Crystal record: Ti4Mg3 (I4/mmm)

Ti4Mg3 was built from Ti4Ag3 (I4/mmm; itself a constructed crystal) by replacing Ag by Mg.

How was it computed?
r2SCAN: meta-GGA DFT (VASP), gave the structure
PBEsol: plane-wave DFT (VASP), relaxed for itself
MACE-MPA-0: machine-learned potential, relaxed for itself
GAM: plane-wave DFT (VASP), relaxed for itself

Computing times, on virtual CPUs of a shared Intel Xeon server
Method | k-points | One run
r2SCAN (VASP) | 12×12×12 | 3.6 min on 16 CPUs
PBEsol (VASP) | 12×12×12 | 4.1 min on 2 CPUs
GAM (VASP) | 12×12×12 | 3.1 min on 2 CPUs
MACE-MPA-0 | n/a | under 1 s on 1 CPU
One run is the wall time to compute the 7-atom cell from scratch, at fixed geometry with those k-points, plus any analysis of its bands, orbitals and charges, which differs between methods.

GAM is a nonseparable gradient functional of the Minnesota family, made for molecules, including those with transition metals. The density of states is a broadened average over interpolated bands, and can be 20% or more from the value at the Fermi level itself.

Where are the atoms?
data_Ti4Mg3
_symmetry_space_group_name_H-M 'I4/mmm'
_symmetry_Int_Tables_number 139
_cell_length_a 2.861
_cell_length_b 2.861
_cell_length_c 32.731
_cell_angle_alpha 90
_cell_angle_beta 90
_cell_angle_gamma 90
loop_
_atom_site_label
_atom_site_fract_x
_atom_site_fract_y
_atom_site_fract_z
Ti1 0 0 0.1363
Ti2 0 0 0.4232
Mg1 0 0 0
Mg2 0 0 0.2885

What is known of its stability?
At 0 K, MACE-MPA-0 finds no imaginary vibration in a supercell of 28 atoms.

What does the calculation predict?
Method | Formation energy (eV/atom) | Volume per atom (Å³) | Bulk modulus (GPa) | Density of states at E_F (states/eV per atom)
r2SCAN | 0.018 | 19.14 | n/a | 0.53
PBEsol | 0.031 | 18.71 | n/a | 0.59
MACE-MPA-0 | 0.022 | 19.12 | 69 | n/a
GAM | 0.022 | 19.03 | n/a | 0.61

It has no band gap in r2SCAN, and the states at the Fermi level are mainly Ti d.